Relaxed structures: Fm-3m Mg2Sn(111) on Pm-3m CsBr(110)

5 cells of Mg2Sn(111) on 4 of CsBr(110), with [1-21] along [001]; the film is strained by +3.5% and +1.4% in the plane and −1.0% along its normal. The learned potential PET-MAD placed the film on the substrate, for up to three pairs of terminations. DFT then relaxed up to 6 Å on each side of the interface, with the rest of the substrate held and the rest of the film rigid, and the same atoms of each slab alone.

The interface (24 Br, 24 Cs, 60 Mg and 30 Sn atoms), relaxed in r2SCAN+rVV10:
138
Lattice="-8.5418 0 0 -4.2709 -12.0799 0 0 0 53.76" pbc="T T F"
Br -6.407 -6.045 7.441
Br -2.136 -6.045 7.441
Br -6.407 -0.004 7.441
Br -2.136 -0.004 7.441
Cs -8.541 -9.061 7.454
Cs -4.271 -9.061 7.454
Cs -8.542 -3.021 7.454
Cs -4.271 -3.021 7.454
Cs -12.802 -12.071 10.465
Cs -8.531 -12.071 10.465
Br -10.686 -9.062 10.458
Br -6.415 -9.062 10.458
Cs -8.531 -6.031 10.465
Cs -4.26 -6.031 10.465
Br -6.415 -3.022 10.458
Br -2.144 -3.022 10.458
Cs -8.542 -9.06 13.494
Cs -4.271 -9.06 13.494
Br -6.406 -6.04 13.494
Br -2.135 -6.04 13.494
Cs -8.542 -3.02 13.494
Cs -4.271 -3.02 13.494
Br -6.406 0 13.494
Br -2.135 0 13.494
Br -10.677 -9.06 16.514
Br -6.406 -9.06 16.514
Cs -8.542 -6.04 16.514
Cs -4.271 -6.04 16.514
Br -6.406 -3.02 16.514
Br -2.135 -3.02 16.514
Cs -4.271 0 16.514
Cs 0 0 16.514
Br -10.632 -12.004 19.522
Br -6.362 -6.098 19.521
Cs -8.547 -3.011 19.456
Cs -4.261 -3.008 19.499
Cs -8.532 -9.07 19.59
Cs -4.259 -9.031 19.589
Br -2.132 -6.016 19.566
Br -2.133 -0.003 19.566
Br -6.454 -3.004 22.277
Cs -8.422 -0.024 22.449
Cs -8.418 -5.982 22.453
Br -2.063 -2.997 22.642
Br -6.456 -9.339 22.732
Br -10.731 -8.732 22.738
Cs -4.305 -5.831 22.694
Cs -4.305 -0.169 22.713
Mg -2.05 -2.979 25.309
Mg -6.379 -10.023 25.356
Mg -10.653 -8.009 25.359
Mg -6.385 -5.346 26.095
Mg -6.386 -0.593 26.111
Sn -9.258 -5.465 26.217
Sn -0.716 -0.484 26.216
Sn -9.178 -10.281 26.305
Sn -4.911 -7.741 26.3
Sn -4.873 -2.97 26.253
Mg -12.114 -10.132 27.329
Mg -7.84 -7.888 27.329
Mg -3.433 -5.372 27.333
Mg -7.973 -2.972 27.308
Mg -3.43 -0.569 27.334
Mg -9.207 -10.243 29.239
Mg -4.937 -7.776 29.237
Mg -9.216 -5.414 29.217
Mg -4.927 -2.97 29.197
Mg -0.674 -0.528 29.217
Sn -12.052 -10.218 30.213
Sn -7.781 -7.802 30.213
Sn -3.51 -5.386 30.213
Sn -7.781 -2.97 30.213
Sn -3.51 -0.554 30.213
Mg -6.356 -10.217 31.159
Mg -10.626 -7.801 31.159
Mg -6.356 -5.385 31.159
Mg -2.085 -2.969 31.159
Mg -6.356 -0.553 31.159
Mg -12.056 -10.217 33.116
Mg -7.785 -7.801 33.116
Mg -3.514 -5.385 33.116
Mg -7.785 -2.969 33.116
Mg -3.514 -0.553 33.116
Sn -6.357 -10.218 34.064
Sn -10.628 -7.802 34.064
Sn -6.357 -5.386 34.064
Sn -2.086 -2.97 34.064
Sn -6.357 -0.554 34.064
Mg -9.203 -10.217 35.01
Mg -4.932 -7.801 35.01
Mg -9.203 -5.385 35.01
Mg -4.932 -2.969 35.01
Mg -0.661 -0.553 35.01
Mg -6.361 -10.217 36.967
Mg -10.632 -7.801 36.967
Mg -6.361 -5.385 36.967
Mg -2.09 -2.969 36.967
Mg -6.361 -0.553 36.967
Sn -9.204 -10.218 37.915
Sn -4.934 -7.802 37.915
Sn -9.204 -5.386 37.915
Sn -4.934 -2.97 37.915
Sn -0.663 -0.554 37.915
Mg -12.05 -10.217 38.861
Mg -7.779 -7.801 38.861
Mg -3.508 -5.385 38.861
Mg -7.779 -2.969 38.861
Mg -3.508 -0.553 38.861
Mg -9.208 -10.217 40.818
Mg -4.937 -7.801 40.818
Mg -9.208 -5.385 40.818
Mg -4.937 -2.969 40.818
Mg -0.666 -0.553 40.818
Sn -12.052 -10.218 41.766
Sn -7.781 -7.802 41.766
Sn -3.51 -5.386 41.766
Sn -7.781 -2.97 41.766
Sn -3.51 -0.554 41.766
Mg -6.351 -10.218 42.752
Mg -10.622 -7.802 42.752
Mg -6.351 -5.386 42.752
Mg -2.08 -2.97 42.752
Mg -6.351 -0.554 42.752
Mg -12.046 -10.219 44.647
Mg -7.775 -7.803 44.647
Mg -3.504 -5.387 44.647
Mg -7.775 -2.971 44.647
Mg -3.504 -0.555 44.647
Sn -6.358 -10.222 45.72
Sn -10.629 -7.806 45.72
Sn -6.358 -5.389 45.72
Sn -2.087 -2.974 45.72
Sn -6.358 -0.557 45.72
Mg -9.196 -10.219 46.303
Mg -4.925 -7.803 46.303
Mg -9.196 -5.387 46.303
Mg -4.925 -2.971 46.303
Mg -0.654 -0.555 46.303

The strained slab of Fm-3m Mg2Sn(111) alone (60 Mg and 30 Sn atoms), relaxed in r2SCAN+rVV10:
90
Lattice="-8.5418 0 0 -4.2709 -12.0799 0 0 0 34.56" pbc="T T F"
Mg -6.333 -10.21 6.969
Mg -10.602 -7.79 6.971
Mg -6.332 -5.376 6.971
Mg -2.062 -2.958 6.968
Mg -6.333 -0.544 6.969
Sn -9.173 -10.208 7.552
Sn -4.903 -7.793 7.553
Sn -9.174 -5.376 7.554
Sn -4.902 -2.961 7.553
Sn -0.631 -0.545 7.552
Mg -12.019 -10.211 8.621
Mg -7.748 -7.793 8.621
Mg -3.477 -5.376 8.621
Mg -7.75 -2.96 8.621
Mg -3.479 -0.547 8.621
Mg -9.171 -10.205 10.512
Mg -4.9 -7.789 10.512
Mg -9.171 -5.374 10.512
Mg -4.901 -2.958 10.512
Mg -0.63 -0.541 10.512
Sn -12.015 -10.205 11.502
Sn -7.744 -7.789 11.502
Sn -3.473 -5.373 11.502
Sn -7.744 -2.957 11.502
Sn -3.473 -0.541 11.502
Mg -6.319 -10.205 12.448
Mg -10.589 -7.789 12.448
Mg -6.319 -5.373 12.448
Mg -2.048 -2.957 12.448
Mg -6.319 -0.541 12.448
Mg -12.019 -10.204 14.405
Mg -7.748 -7.788 14.405
Mg -3.477 -5.372 14.405
Mg -7.748 -2.956 14.405
Mg -3.477 -0.54 14.405
Sn -6.32 -10.205 15.353
Sn -10.591 -7.789 15.353
Sn -6.32 -5.373 15.353
Sn -2.05 -2.957 15.353
Sn -6.32 -0.541 15.353
Mg -9.166 -10.205 16.299
Mg -4.895 -7.789 16.299
Mg -9.166 -5.373 16.299
Mg -4.895 -2.957 16.299
Mg -0.624 -0.541 16.299
Mg -6.324 -10.204 18.256
Mg -10.595 -7.788 18.256
Mg -6.324 -5.372 18.256
Mg -2.053 -2.956 18.256
Mg -6.324 -0.54 18.256
Sn -9.168 -10.205 19.204
Sn -4.897 -7.789 19.204
Sn -9.168 -5.373 19.204
Sn -4.897 -2.957 19.204
Sn -0.626 -0.541 19.204
Mg -12.013 -10.205 20.15
Mg -7.742 -7.789 20.15
Mg -3.471 -5.373 20.15
Mg -7.742 -2.957 20.15
Mg -3.471 -0.541 20.15
Mg -9.171 -10.204 22.107
Mg -4.9 -7.788 22.107
Mg -9.171 -5.372 22.107
Mg -4.9 -2.956 22.107
Mg -0.63 -0.54 22.107
Sn -12.015 -10.205 23.055
Sn -7.744 -7.789 23.055
Sn -3.473 -5.373 23.055
Sn -7.744 -2.957 23.055
Sn -3.473 -0.541 23.055
Mg -6.314 -10.206 24.041
Mg -10.585 -7.79 24.041
Mg -6.314 -5.374 24.041
Mg -2.043 -2.958 24.041
Mg -6.314 -0.542 24.041
Mg -12.009 -10.206 25.936
Mg -7.738 -7.79 25.936
Mg -3.467 -5.374 25.936
Mg -7.738 -2.958 25.936
Mg -3.467 -0.542 25.936
Sn -6.321 -10.209 27.009
Sn -10.592 -7.793 27.009
Sn -6.321 -5.377 27.009
Sn -2.05 -2.961 27.009
Sn -6.321 -0.545 27.009
Mg -9.159 -10.207 27.592
Mg -4.888 -7.791 27.592
Mg -9.159 -5.375 27.592
Mg -4.888 -2.959 27.592
Mg -0.617 -0.543 27.592
